Relaxed structures from a DFT study of Co at the coincidence interface of Rh(111) with Ti-terminated TiN(111)

They can include metastable forms and reference structures, such as a clean host or a free molecule. Learned potentials proposed many of the starting structures, and made any amorphous part.

A periodic cell (CoN39Rh95Ti52, net moment 2.9 μB), relaxed in r2SCAN with the first 42 atoms held:
187
Lattice="10.7495 0 0 -5.3747 9.3093 0 5.3747 -3.1031 22.6404" pbc="T T T"
N -0.007 6.211 18.443
N 8.236 -2.382 18.465
N 11.131 -1.672 18.489
N 14.062 -0.972 18.465
N 6.213 -0.243 18.474
N 9.096 0.505 18.489
N 11.999 1.18 18.489
N 4.157 1.887 18.52
N 7.029 2.67 18.52
N 9.928 3.368 18.465
N 2.043 4.051 18.474
N 4.915 4.766 18.52
N 7.847 5.515 18.474
Ti 10.742 0.004 19.644
Ti 12.8 -2.107 19.669
Ti 4.987 -1.451 19.657
Ti 7.885 -0.723 19.669
Ti 2.906 0.68 19.663
Ti 5.868 1.402 19.665
Ti 8.7 2.19 19.663
Ti 11.541 2.843 19.669
Ti 3.639 3.527 19.665
Ti 6.594 4.395 19.665
Ti 9.505 5.058 19.657
Ti 1.61 5.716 19.657
Ti 4.495 6.453 19.663
Rh 3.951 -0.752 21.787
Rh 6.628 -0.761 21.791
Rh 9.431 -0.79 21.755
Rh 12.085 -0.733 21.755
Rh 8.003 1.464 21.804
Rh 10.709 1.537 21.755
Rh 2.626 1.647 21.804
Rh 9.418 3.81 21.787
Rh 1.387 3.95 21.791
Rh 8.087 6.134 21.791
Rh -0.007 6.211 21.763
Rh 5.473 6.212 21.804
Rh 2.733 6.264 21.787
Rh 5.28 1.582 21.918
Rh 6.732 3.795 21.918
Rh 4.089 3.946 21.918
Rh -0.029 1.548 1.427
Rh 8.062 1.538 1.41
Rh 2.663 1.562 1.411
Rh 5.388 1.557 1.407
Rh -1.392 3.88 1.445
Rh 1.298 3.862 1.439
Rh 4.015 3.868 1.407
Rh 6.704 3.901 1.407
Rh 2.706 6.178 1.447
Rh 5.383 6.226 1.41
Rh -2.693 6.256 1.438
Rh 1.377 8.516 1.439
Rh 4.045 8.523 1.427
Rh -4.032 8.564 1.427
Rh -1.333 8.578 1.445
Rh -0.006 6.212 1.484
Rh 1.334 0.79 3.614
Rh 4.03 0.795 3.616
Rh 6.715 0.779 3.613
Rh 9.396 0.774 3.614
Rh -0.023 3.102 3.619
Rh 2.679 3.108 3.615
Rh 5.369 3.109 3.607
Rh 8.042 3.105 3.617
Rh -1.358 5.44 3.628
Rh 1.339 5.428 3.629
Rh 4.035 5.427 3.617
Rh 6.713 5.441 3.613
Rh -2.691 7.782 3.619
Rh 0.002 7.769 3.629
Rh 2.697 7.753 3.62
Rh 5.378 7.764 3.615
Rh 2.684 0.004 5.807
Rh 5.385 0.012 5.8
Rh 8.07 0.008 5.804
Rh 10.743 0.007 5.814
Rh 1.331 2.321 5.805
Rh 4.027 2.325 5.809
Rh 6.717 2.341 5.808
Rh 9.4 2.338 5.807
Rh 2.677 4.644 5.799
Rh -0.013 4.666 5.811
Rh 5.36 4.662 5.808
Rh 8.042 4.673 5.799
Rh -1.343 6.992 5.811
Rh 1.337 6.98 5.813
Rh 4.022 6.986 5.807
Rh 6.704 7 5.804
Co -0.004 6.215 7.921
Rh 4.069 -0.754 7.974
Rh 6.749 -0.764 7.969
Rh 9.406 -0.788 8.011
Rh 12.1 -0.753 8.012
Rh 2.701 1.552 8.011
Rh 5.393 1.568 7.999
Rh 8.052 1.579 8.011
Rh 10.724 1.562 8.012
Rh 1.323 3.853 7.969
Rh 4.021 3.86 7.998
Rh 6.693 3.903 7.998
Rh 9.365 3.915 7.973
Rh 2.674 6.168 7.973
Rh 5.355 6.199 8.011
Rh 8.036 6.243 7.969
Rh 1.263 5.399 10.099
Rh -1.341 5.529 10.101
Rh 0.072 7.719 10.102
Rh 9.401 0.749 10.299
Rh 1.308 0.803 10.298
Rh 4.108 0.771 10.272
Rh 6.784 0.764 10.275
Rh -0.102 3.121 10.253
Rh 2.631 3.062 10.275
Rh 5.371 3.11 10.291
Rh 8.028 3.189 10.27
Rh 3.978 5.374 10.27
Rh 6.699 5.508 10.277
Rh 2.727 7.675 10.252
Rh -2.636 7.847 10.254
Rh 5.402 7.783 10.299
Ti 4.87 -1.387 12.377
Ti 7.83 -0.672 12.394
Ti 10.74 0.002 12.412
Ti 2.85 0.731 12.388
Ti 5.75 1.461 12.402
Ti 8.681 2.115 12.387
Ti 0.86 2.862 12.395
Ti 3.75 3.6 12.401
Ti 6.603 4.262 12.402
Ti 9.505 4.923 12.376
Ti 1.723 5.784 12.378
Ti 4.568 6.473 12.39
Ti 7.408 7.133 12.395
N 0.439 4.551 13.527
N -1.669 6.652 13.527
N 1.205 7.427 13.527
N 9.485 -1.172 13.567
N 12.388 -0.495 13.567
N 4.523 0.252 13.581
N 7.422 0.98 13.593
N 10.351 1.68 13.567
N 2.498 2.391 13.592
N 5.367 3.107 13.617
N 8.261 3.804 13.582
N 3.315 5.266 13.581
N 6.181 5.95 13.593
Ti -0.01 6.21 14.73
Ti 11.143 -1.673 14.79
Ti 3.291 -0.962 14.77
Ti 6.187 -0.23 14.769
Ti 9.088 0.495 14.79
Ti 11.992 1.19 14.791
Ti 4.132 1.907 14.785
Ti 7.023 2.639 14.786
Ti 9.927 3.345 14.77
Ti 2.067 4.066 14.768
Ti 4.944 4.775 14.785
Ti 7.845 5.485 14.77
Ti 2.881 6.939 14.77
N 12.803 -2.153 16.023
N 4.952 -1.432 16.01
N 7.843 -0.702 16.022
N 10.742 0.004 16.028
N 2.891 0.709 16.033
N 5.783 1.438 16.044
N 8.682 2.162 16.033
N 11.579 2.868 16.022
N 3.713 3.581 16.044
N 6.604 4.302 16.044
N 9.505 5.017 16.009
N 1.643 5.737 16.009
N 4.528 6.45 16.033
Ti 6.601 -1.899 17.271
Ti 9.491 -1.182 17.266
Ti 12.395 -0.487 17.266
Ti 4.547 0.236 17.285
Ti 7.445 0.969 17.284
Ti 10.34 1.682 17.266
Ti 2.476 2.378 17.283
Ti 5.368 3.108 17.315
Ti 8.265 3.834 17.285
Ti 0.415 4.543 17.27
Ti 3.291 5.253 17.286
Ti 6.182 5.975 17.283
Ti 9.087 6.679 17.27

A periodic cell (CoN39Rh95Ti52, net moment 2.4 μB), relaxed in r2SCAN with the first 42 atoms held:
187
Lattice="10.7495 0 0 -5.3747 9.3093 0 5.3747 -3.1031 22.6404" pbc="T T T"
N -0.007 6.211 18.443
N 8.236 -2.382 18.465
N 11.131 -1.672 18.489
N 14.062 -0.972 18.465
N 6.213 -0.243 18.474
N 9.096 0.505 18.489
N 11.999 1.18 18.489
N 4.157 1.887 18.52
N 7.029 2.67 18.52
N 9.928 3.368 18.465
N 2.043 4.051 18.474
N 4.915 4.766 18.52
N 7.847 5.515 18.474
Ti 10.742 0.004 19.644
Ti 12.8 -2.107 19.669
Ti 4.987 -1.451 19.657
Ti 7.885 -0.723 19.669
Ti 2.906 0.68 19.663
Ti 5.868 1.402 19.665
Ti 8.7 2.19 19.663
Ti 11.541 2.843 19.669
Ti 3.639 3.527 19.665
Ti 6.594 4.395 19.665
Ti 9.505 5.058 19.657
Ti 1.61 5.716 19.657
Ti 4.495 6.453 19.663
Rh 3.951 -0.752 21.787
Rh 6.628 -0.761 21.791
Rh 9.431 -0.79 21.755
Rh 12.085 -0.733 21.755
Rh 8.003 1.464 21.804
Rh 10.709 1.537 21.755
Rh 2.626 1.647 21.804
Rh 9.418 3.81 21.787
Rh 1.387 3.95 21.791
Rh 8.087 6.134 21.791
Rh -0.007 6.211 21.763
Rh 5.473 6.212 21.804
Rh 2.733 6.264 21.787
Rh 5.28 1.582 21.918
Rh 6.732 3.795 21.918
Rh 4.089 3.946 21.918
Rh 8.072 1.545 1.411
Rh -0.019 1.553 1.424
Rh 2.672 1.57 1.41
Rh 5.398 1.565 1.407
Rh -1.381 3.886 1.447
Rh 1.307 3.87 1.44
Rh 4.025 3.876 1.407
Rh 6.713 3.909 1.407
Rh 2.715 6.188 1.447
Rh 5.392 6.235 1.412
Rh -2.684 6.265 1.439
Rh 1.388 8.524 1.439
Rh 4.058 8.532 1.424
Rh -4.024 8.574 1.425
Rh -1.323 8.585 1.445
Rh 0.004 6.22 1.482
Rh 1.352 0.802 3.615
Rh 4.046 0.81 3.615
Rh 6.731 0.793 3.613
Rh 9.412 0.789 3.615
Rh -0.007 3.116 3.619
Rh 2.695 3.12 3.612
Rh 5.384 3.122 3.608
Rh 8.056 3.118 3.617
Rh 1.356 5.439 3.627
Rh 4.053 5.439 3.613
Rh -1.345 5.452 3.626
Rh 6.728 5.453 3.614
Rh -2.675 7.795 3.622
Rh 0.018 7.785 3.626
Rh 2.712 7.766 3.619
Rh 5.395 7.778 3.617
Rh 2.705 0.026 5.811
Rh 5.405 0.03 5.804
Rh 8.094 0.029 5.804
Rh 10.768 0.026 5.813
Rh 1.355 2.336 5.8
Rh 4.046 2.344 5.808
Rh 6.736 2.358 5.808
Rh 9.419 2.356 5.81
Rh 0.008 4.674 5.793
Rh 2.7 4.662 5.798
Rh 5.38 4.678 5.809
Rh 8.062 4.691 5.803
Rh -1.334 7.019 5.79
Rh 1.372 7.005 5.79
Rh 4.053 7.005 5.8
Rh 6.725 7.016 5.81
Rh 0.027 6.237 7.943
Rh 9.438 -0.762 8.012
Rh 4.094 -0.728 7.99
Rh 6.78 -0.738 7.974
Rh 12.125 -0.732 8.016
Rh 2.722 1.578 8.015
Rh 5.415 1.59 8
Rh 8.079 1.602 8.01
Rh 10.75 1.586 8.016
Rh 1.339 3.881 7.981
Rh 4.047 3.881 7.998
Rh 6.717 3.921 7.999
Rh 9.387 3.936 7.982
Rh 2.71 6.195 7.975
Rh 5.383 6.219 8.014
Rh 8.068 6.265 7.986
Co 1.341 5.417 9.972
Rh -1.287 5.558 10.162
Rh 0.152 7.747 10.157
Rh 2.77 7.691 10.243
Rh 1.338 0.832 10.305
Rh 4.133 0.798 10.277
Rh 6.822 0.797 10.27
Rh 9.438 0.781 10.303
Rh 2.636 3.118 10.269
Rh 5.395 3.134 10.299
Rh -0.056 3.177 10.253
Rh 8.067 3.225 10.27
Rh 3.983 5.395 10.258
Rh 6.734 5.531 10.279
Rh 5.435 7.805 10.302
Rh -2.605 7.877 10.266
Ti 4.858 -1.413 12.396
Ti 7.809 -0.68 12.39
Ti 10.735 -0.004 12.414
Ti 2.847 0.72 12.392
Ti 5.741 1.453 12.404
Ti 8.669 2.107 12.386
Ti 0.855 2.845 12.401
Ti 3.745 3.6 12.4
Ti 6.599 4.259 12.405
Ti 9.49 4.911 12.399
Ti 1.697 5.777 12.351
Ti 4.558 6.474 12.386
Ti 7.403 7.128 12.398
N 0.431 4.54 13.521
N -1.681 6.639 13.545
N 1.197 7.412 13.529
N 9.473 -1.176 13.563
N 12.383 -0.5 13.57
N 4.517 0.241 13.584
N 7.413 0.972 13.594
N 10.341 1.672 13.571
N 2.495 2.385 13.591
N 5.36 3.102 13.616
N 8.248 3.792 13.593
N 3.296 5.266 13.563
N 6.171 5.948 13.591
Ti -0.013 6.198 14.737
Ti 11.137 -1.677 14.79
Ti 3.284 -0.966 14.778
Ti 6.182 -0.238 14.768
Ti 9.081 0.49 14.789
Ti 11.988 1.184 14.792
Ti 4.127 1.902 14.786
Ti 7.015 2.632 14.787
Ti 9.921 3.338 14.772
Ti 2.06 4.063 14.763
Ti 4.933 4.774 14.782
Ti 7.833 5.48 14.777
Ti 2.871 6.932 14.762
N 12.797 -2.156 16.025
N 4.948 -1.437 16.013
N 7.839 -0.708 16.022
N 10.737 0.001 16.029
N 2.888 0.707 16.035
N 5.779 1.433 16.044
N 8.677 2.158 16.034
N 11.576 2.866 16.022
N 3.709 3.579 16.042
N 6.596 4.298 16.044
N 9.501 5.013 16.014
N 1.64 5.732 16.007
N 4.522 6.447 16.03
Ti 6.599 -1.901 17.271
Ti 9.488 -1.184 17.266
Ti 12.393 -0.488 17.267
Ti 4.546 0.234 17.286
Ti 7.443 0.967 17.284
Ti 10.338 1.68 17.266
Ti 2.474 2.377 17.282
Ti 5.366 3.107 17.315
Ti 8.263 3.832 17.285
Ti 0.413 4.54 17.272
Ti 3.288 5.252 17.284
Ti 6.178 5.974 17.284
Ti 9.085 6.677 17.272

A periodic cell (CoN39Rh95Ti52, net moment 2.8 μB), relaxed in r2SCAN with the first 42 atoms held:
187
Lattice="10.7495 0 0 -5.3747 9.3093 0 5.3747 -3.1031 22.6404" pbc="T T T"
N -0.007 6.211 18.443
N 8.236 -2.382 18.465
N 11.131 -1.672 18.489
N 14.062 -0.972 18.465
N 6.213 -0.243 18.474
N 9.096 0.505 18.489
N 11.999 1.18 18.489
N 4.157 1.887 18.52
N 7.029 2.67 18.52
N 9.928 3.368 18.465
N 2.043 4.051 18.474
N 4.915 4.766 18.52
N 7.847 5.515 18.474
Ti 10.742 0.004 19.644
Ti 12.8 -2.107 19.669
Ti 4.987 -1.451 19.657
Ti 7.885 -0.723 19.669
Ti 2.906 0.68 19.663
Ti 5.868 1.402 19.665
Ti 8.7 2.19 19.663
Ti 11.541 2.843 19.669
Ti 3.639 3.527 19.665
Ti 6.594 4.395 19.665
Ti 9.505 5.058 19.657
Ti 1.61 5.716 19.657
Ti 4.495 6.453 19.663
Rh 3.951 -0.752 21.787
Rh 6.628 -0.761 21.791
Rh 9.431 -0.79 21.755
Rh 12.085 -0.733 21.755
Rh 8.003 1.464 21.804
Rh 10.709 1.537 21.755
Rh 2.626 1.647 21.804
Rh 9.418 3.81 21.787
Rh 1.387 3.95 21.791
Rh 8.087 6.134 21.791
Rh -0.007 6.211 21.763
Rh 5.473 6.212 21.804
Rh 2.733 6.264 21.787
Rh 5.28 1.582 21.918
Rh 6.732 3.795 21.918
Rh 4.089 3.946 21.918
Rh -0.027 1.546 1.423
Rh 8.065 1.537 1.41
Rh 2.665 1.562 1.411
Rh 5.39 1.556 1.407
Rh -1.388 3.877 1.446
Rh 1.3 3.861 1.442
Rh 4.018 3.867 1.406
Rh 6.707 3.899 1.407
Rh 2.707 6.179 1.445
Rh 5.383 6.226 1.415
Rh -2.688 6.255 1.443
Rh 1.38 8.516 1.44
Rh 4.049 8.525 1.424
Rh -4.032 8.568 1.427
Rh -1.33 8.577 1.445
Rh -0.003 6.212 1.482
Rh 1.338 0.79 3.616
Rh 4.032 0.796 3.616
Rh 6.719 0.779 3.613
Rh 9.401 0.776 3.618
Rh -0.016 3.103 3.623
Rh 2.682 3.108 3.615
Rh 5.372 3.109 3.608
Rh 8.047 3.104 3.619
Rh -1.358 5.438 3.626
Rh 1.345 5.423 3.628
Rh 4.046 5.428 3.605
Rh 6.717 5.441 3.613
Rh -2.687 7.782 3.62
Rh 0.006 7.77 3.628
Rh 2.699 7.751 3.621
Rh 5.382 7.766 3.617
Rh 2.684 0.01 5.809
Rh 5.388 0.011 5.802
Rh 8.077 0.011 5.808
Rh 10.75 0.01 5.815
Rh 1.344 2.336 5.826
Rh 4.031 2.326 5.806
Rh 6.721 2.341 5.809
Rh 9.407 2.338 5.813
Rh 2.679 4.641 5.804
Rh 0.003 4.651 5.809
Rh 5.361 4.661 5.803
Rh 8.048 4.671 5.801
Rh -1.35 6.993 5.794
Rh 1.352 6.983 5.794
Rh 4.029 6.979 5.806
Rh 6.704 6.998 5.809
Rh -0.005 6.214 7.936
Rh 4.07 -0.752 7.983
Rh 6.757 -0.769 7.976
Rh 9.413 -0.789 8.012
Rh 12.1 -0.751 8.012
Rh 2.71 1.548 8.006
Rh 5.394 1.567 7.998
Rh 8.059 1.577 8.01
Rh 10.744 1.576 8.018
Co 1.319 3.836 7.957
Rh 4.008 3.85 7.99
Rh 6.691 3.898 7.996
Rh 9.379 3.909 7.985
Rh 2.668 6.149 7.97
Rh 5.352 6.192 8.006
Rh 8.037 6.242 7.974
Rh 1.274 5.325 10.099
Rh -1.362 5.514 10.148
Rh 2.62 3.058 10.242
Rh 0.092 7.723 10.151
Rh 9.396 0.733 10.301
Rh 1.307 0.8 10.306
Rh 4.113 0.761 10.272
Rh 6.785 0.757 10.264
Rh -0.119 3.093 10.259
Rh 5.368 3.102 10.297
Rh 8.021 3.179 10.267
Rh 3.97 5.361 10.262
Rh 6.693 5.503 10.265
Rh 2.736 7.661 10.253
Rh -2.639 7.848 10.25
Rh 5.402 7.779 10.297
Ti 4.866 -1.392 12.394
Ti 7.826 -0.671 12.39
Ti 10.74 0.003 12.412
Ti 2.849 0.729 12.388
Ti 5.747 1.459 12.401
Ti 8.682 2.115 12.386
Ti 0.863 2.87 12.391
Ti 3.746 3.598 12.389
Ti 6.603 4.26 12.401
Ti 9.509 4.928 12.398
Ti 1.715 5.798 12.371
Ti 4.566 6.473 12.385
Ti 7.407 7.129 12.394
N 0.442 4.555 13.532
N -1.673 6.65 13.538
N 1.202 7.431 13.535
N 9.483 -1.172 13.564
N 12.387 -0.496 13.567
N 4.52 0.253 13.584
N 7.421 0.98 13.59
N 10.353 1.682 13.565
N 2.497 2.391 13.586
N 5.363 3.107 13.611
N 8.26 3.802 13.583
N 3.31 5.268 13.572
N 6.179 5.949 13.589
Ti -0.009 6.21 14.74
Ti 11.142 -1.674 14.788
Ti 3.288 -0.961 14.774
Ti 6.187 -0.226 14.771
Ti 9.087 0.496 14.79
Ti 11.992 1.19 14.789
Ti 4.131 1.91 14.784
Ti 7.022 2.639 14.785
Ti 9.927 3.343 14.772
Ti 2.067 4.067 14.764
Ti 4.941 4.776 14.781
Ti 7.841 5.484 14.773
Ti 2.881 6.94 14.768
N 12.801 -2.153 16.023
N 4.951 -1.431 16.012
N 7.843 -0.702 16.022
N 10.741 0.005 16.027
N 2.89 0.711 16.033
N 5.782 1.44 16.044
N 8.681 2.162 16.032
N 11.58 2.869 16.022
N 3.713 3.582 16.042
N 6.602 4.302 16.043
N 9.504 5.017 16.012
N 1.644 5.737 16.01
N 4.527 6.45 16.031
Ti 6.601 -1.899 17.271
Ti 9.491 -1.181 17.265
Ti 12.394 -0.486 17.266
Ti 4.547 0.236 17.286
Ti 7.445 0.97 17.284
Ti 10.34 1.682 17.267
Ti 2.476 2.378 17.282
Ti 5.368 3.108 17.314
Ti 8.264 3.834 17.285
Ti 0.415 4.542 17.271
Ti 3.29 5.253 17.284
Ti 6.181 5.976 17.283
Ti 9.086 6.679 17.272

A periodic cell (CoN39Rh95Ti52, net moment 3 μB), relaxed in r2SCAN with the first 42 atoms held:
187
Lattice="10.7495 0 0 -5.3747 9.3093 0 5.3747 -3.1031 22.6404" pbc="T T T"
N -0.007 6.211 18.443
N 8.236 -2.382 18.465
N 11.131 -1.672 18.489
N 14.062 -0.972 18.465
N 6.213 -0.243 18.474
N 9.096 0.505 18.489
N 11.999 1.18 18.489
N 4.157 1.887 18.52
N 7.029 2.67 18.52
N 9.928 3.368 18.465
N 2.043 4.051 18.474
N 4.915 4.766 18.52
N 7.847 5.515 18.474
Ti 10.742 0.004 19.644
Ti 12.8 -2.107 19.669
Ti 4.987 -1.451 19.657
Ti 7.885 -0.723 19.669
Ti 2.906 0.68 19.663
Ti 5.868 1.402 19.665
Ti 8.7 2.19 19.663
Ti 11.541 2.843 19.669
Ti 3.639 3.527 19.665
Ti 6.594 4.395 19.665
Ti 9.505 5.058 19.657
Ti 1.61 5.716 19.657
Ti 4.495 6.453 19.663
Rh 3.951 -0.752 21.787
Rh 6.628 -0.761 21.791
Rh 9.431 -0.79 21.755
Rh 12.085 -0.733 21.755
Rh 8.003 1.464 21.804
Rh 10.709 1.537 21.755
Rh 2.626 1.647 21.804
Rh 9.418 3.81 21.787
Rh 1.387 3.95 21.791
Rh 8.087 6.134 21.791
Rh -0.007 6.211 21.763
Rh 5.473 6.212 21.804
Rh 2.733 6.264 21.787
Rh 5.28 1.582 21.918
Rh 6.732 3.795 21.918
Rh 4.089 3.946 21.918
Rh -0.032 1.543 1.423
Rh 8.06 1.536 1.409
Rh 2.66 1.56 1.409
Rh 5.386 1.556 1.409
Rh -1.395 3.876 1.449
Rh 1.298 3.86 1.443
Rh 4.014 3.868 1.405
Rh 6.701 3.9 1.406
Rh 2.705 6.179 1.447
Rh 5.381 6.226 1.411
Rh -2.696 6.256 1.438
Rh 1.377 8.516 1.439
Rh 4.045 8.523 1.424
Rh -4.037 8.564 1.424
Rh -1.336 8.576 1.445
Rh -0.007 6.215 1.485
Rh 1.332 0.787 3.615
Rh 4.028 0.796 3.615
Rh 6.71 0.78 3.613
Rh 9.391 0.773 3.617
Rh -0.028 3.1 3.62
Rh 2.671 3.107 3.602
Rh 5.365 3.106 3.609
Rh 8.038 3.103 3.614
Rh -1.365 5.438 3.627
Rh 1.337 5.424 3.627
Rh 4.034 5.423 3.616
Rh 6.708 5.437 3.613
Rh -2.693 7.78 3.621
Rh 0.001 7.769 3.625
Rh 2.692 7.753 3.623
Rh 5.374 7.763 3.616
Rh 2.682 0.007 5.807
Rh 5.377 0.024 5.814
Rh 8.062 0.012 5.808
Rh 10.739 0.007 5.815
Rh 1.334 2.319 5.803
Rh 4.031 2.321 5.813
Rh 6.696 2.331 5.824
Rh 9.389 2.334 5.809
Rh -0.018 4.65 5.797
Rh 2.676 4.637 5.798
Rh 5.356 4.655 5.806
Rh 8.037 4.664 5.8
Rh -1.351 6.999 5.793
Rh 1.343 6.984 5.794
Rh 4.021 6.982 5.81
Rh 6.7 6.995 5.806
Rh -0.007 6.213 7.938
Rh 9.403 -0.786 8.012
Rh 12.098 -0.755 8.011
Rh 4.064 -0.747 7.976
Rh 6.738 -0.749 7.975
Rh 2.721 1.546 8
Co 5.39 1.567 7.993
Rh 8.025 1.573 8.014
Rh 10.721 1.556 8.012
Rh 1.325 3.84 7.972
Rh 4.035 3.84 7.992
Rh 6.683 3.892 7.993
Rh 9.352 3.902 7.979
Rh 2.679 6.163 7.982
Rh 5.353 6.191 8.01
Rh 8.031 6.241 7.973
Rh 1.278 5.37 10.139
Rh -1.368 5.523 10.14
Rh 0.083 7.739 10.142
Rh 4.122 0.778 10.239
Rh -0.11 3.105 10.248
Rh 9.402 0.74 10.303
Rh 1.305 0.799 10.3
Rh 6.788 0.751 10.272
Rh 2.64 3.048 10.263
Rh 5.375 3.095 10.283
Rh 8.021 3.179 10.267
Rh 3.983 5.367 10.268
Rh 6.698 5.508 10.272
Rh 2.739 7.668 10.253
Rh 5.403 7.781 10.295
Rh -2.641 7.858 10.254
Ti 4.871 -1.396 12.394
Ti 7.831 -0.67 12.392
Ti 10.744 0.005 12.41
Ti 2.857 0.731 12.374
Ti 5.748 1.463 12.394
Ti 8.686 2.117 12.388
Ti 0.866 2.867 12.391
Ti 3.751 3.604 12.4
Ti 6.605 4.263 12.4
Ti 9.515 4.926 12.392
Ti 1.72 5.792 12.394
Ti 4.569 6.474 12.387
Ti 7.411 7.13 12.392
N 0.445 4.553 13.537
N -1.67 6.65 13.537
N 1.205 7.432 13.538
N 9.487 -1.17 13.566
N 12.392 -0.494 13.563
N 4.524 0.252 13.577
N 7.423 0.982 13.589
N 10.356 1.682 13.565
N 2.5 2.391 13.586
N 5.368 3.109 13.611
N 8.262 3.804 13.582
N 3.317 5.268 13.582
N 6.182 5.951 13.591
Ti -0.008 6.211 14.743
Ti 11.144 -1.672 14.789
Ti 3.29 -0.958 14.772
Ti 6.188 -0.225 14.768
Ti 9.091 0.496 14.79
Ti 11.995 1.191 14.786
Ti 4.134 1.907 14.779
Ti 7.023 2.639 14.784
Ti 9.929 3.344 14.773
Ti 2.07 4.065 14.77
Ti 4.945 4.776 14.785
Ti 7.845 5.485 14.771
Ti 2.884 6.942 14.773
N 12.803 -2.152 16.023
N 4.952 -1.43 16.012
N 7.844 -0.7 16.023
N 10.743 0.005 16.027
N 2.892 0.711 16.031
N 5.784 1.44 16.043
N 8.682 2.162 16.032
N 11.581 2.868 16.022
N 3.715 3.581 16.043
N 6.604 4.302 16.044
N 9.506 5.017 16.012
N 1.646 5.737 16.012
N 4.53 6.451 16.032
Ti 6.602 -1.898 17.272
Ti 9.492 -1.181 17.266
Ti 12.395 -0.486 17.266
Ti 4.548 0.236 17.285
Ti 7.445 0.97 17.284
Ti 10.341 1.682 17.266
Ti 2.477 2.378 17.282
Ti 5.368 3.108 17.314
Ti 8.265 3.834 17.285
Ti 0.415 4.543 17.272
Ti 3.291 5.254 17.286
Ti 6.182 5.976 17.283
Ti 9.086 6.68 17.272
